Relaxed structures: GaSb/GaAs0.6875Sb0.3125 on GaAs0.375Sb0.625(001)

Each layer is strained to the substrate's lattice, and an alloy is one quasirandom cell.

Bulk GaSb, strained in its (001) plane (GaSb), relaxed in r2SCAN+rVV10:
{"group": "I-4m2", "cell": {"a": 4.198, "c": 6.259}, "sites": [["Ga", "2a", 0, 0, 0], ["Sb", "2d", 0, 0.5, 0.75]]}

Bulk GaAs0.6875Sb0.3125, strained in its (001) plane (11 As, 16 Ga and 5 Sb atoms), relaxed in r2SCAN+rVV10:
32
Lattice="8.3962 0 0 0 8.3962 0 0 0 11.3309" pbc="T T T"
Ga 0.113 0.091 0.734
Ga 4.068 0 0.819
Ga 0.01 4.112 0.781
Ga 4.2 4.188 0.864
As 2.072 0.017 2.221
Sb 6.306 0.01 2.189
As 2.088 4.181 2.2
As 6.316 4.178 2.205
Ga 2.096 2.096 3.576
Ga 6.31 6.207 3.636
Ga 2.08 6.3 3.556
Ga 6.297 2.18 3.654
As 0.025 2.105 4.956
As 4.17 2.107 4.955
As 0.025 6.291 4.956
As 4.169 6.29 4.959
Ga 0.01 0.002 6.318
Ga 4.19 0.021 6.337
Ga 0.095 4.198 6.277
Ga 4.096 4.181 6.304
As 2.084 0.013 7.706
As 6.316 0.025 7.703
As 2.078 4.179 7.707
Sb 6.31 4.19 7.73
Ga 2.095 6.283 9.022
Ga 2.02 2.107 9.106
Ga 6.298 6.412 9.126
Ga 6.399 2.004 9.207
As 0.043 2.095 10.623
Sb 4.177 2.092 10.623
Sb 0.033 6.302 10.62
Sb 4.163 6.296 10.624

A superlattice of the two layers (18 As, 48 Ga and 30 Sb atoms), relaxed in r2SCAN:
96
Lattice="8.3962 0 0 0 8.3962 0 0 0 35.7728" pbc="T T T"
Ga 4.174 4.209 0.733
Ga -0.001 8.394 0.706
Ga 4.198 8.386 0.69
Ga 0.022 4.198 0.753
Sb 2.103 4.203 2.329
Sb 6.291 4.203 2.287
Sb 2.102 8.392 2.277
Sb 6.293 8.393 2.275
Ga 6.292 2.098 3.849
Ga 2.102 2.088 3.863
Ga 2.099 6.31 3.871
Ga 6.295 6.3 3.857
Sb 4.2 2.096 5.433
Sb 8.392 2.096 5.426
Sb 4.2 6.303 5.436
Sb 8.392 6.303 5.433
Ga 4.199 0.003 7.008
Ga 8.393 0.004 7.005
Ga 4.198 4.199 7.002
Ga 8.394 4.198 6.999
Sb 2.097 0.002 8.576
Sb 6.297 0.002 8.575
Sb 2.097 4.199 8.575
Sb 6.297 4.199 8.575
Ga 2.098 2.1 10.15
Ga 6.296 2.098 10.145
Ga 2.098 6.299 10.149
Ga 6.296 6.302 10.144
Sb 4.201 2.097 11.719
Sb 8.391 2.096 11.719
Sb 4.201 6.304 11.716
Sb 8.392 6.303 11.718
Ga 0 0.002 13.299
Ga 4.197 0.001 13.299
Ga 4.209 4.201 13.279
Ga 8.382 4.199 13.28
Sb 2.097 4.2 14.818
Sb 2.098 -0.001 14.874
Sb 6.295 4.201 14.87
Sb 6.297 8.395 14.875
Ga 2.101 2.129 16.41
Ga 6.291 2.101 16.445
Ga 2.097 6.267 16.414
Ga 6.298 6.296 16.452
Sb 0.016 2.125 17.993
Sb 4.178 2.12 17.999
Sb 0.018 6.274 18.001
Sb 4.179 6.269 17.995
Ga 0.095 0.002 19.52
Ga 4.092 8.39 19.518
Ga 0.007 4.197 19.618
Ga 4.196 4.197 19.616
As 2.105 4.2 20.991
As 6.295 4.199 20.999
As 2.098 8.392 20.957
Sb 6.29 8.39 20.965
Ga 2.1 2.086 22.334
Ga 6.296 2.178 22.425
Ga 6.291 6.212 22.441
Ga 2.106 6.308 22.351
As 0.029 2.099 23.729
As 4.168 2.1 23.735
As 0.03 6.295 23.737
As 4.169 6.293 23.778
Ga 0.014 0.003 25.111
Ga 4.191 0.025 25.143
Ga 0.096 4.195 25.062
Ga 4.094 4.172 25.099
As 2.083 0.015 26.509
As 6.321 0.026 26.505
As 2.076 4.175 26.506
Sb 6.312 4.184 26.53
Ga 2.095 6.282 27.826
Ga 2.019 2.106 27.915
Ga 6.301 6.411 27.933
Ga 6.402 2 28.017
As 0.046 2.091 29.436
Sb 4.175 2.086 29.437
Sb 0.037 6.304 29.433
Sb 4.162 6.299 29.437
Ga 0.12 0.092 30.891
Ga 0.011 4.109 30.924
Ga 4.063 -0.001 30.981
Ga 4.201 4.185 31.008
Sb 6.311 0.013 32.343
As 2.086 4.178 32.347
As 6.319 4.171 32.347
As 2.07 0.021 32.407
Ga 2.072 6.278 33.726
Ga 2.097 2.119 33.763
Ga 6.297 2.184 33.815
Ga 6.321 6.2 33.775
As 0.011 2.124 35.147
As 4.185 2.124 35.141
As 0.011 6.269 35.14
As 4.186 6.271 35.094
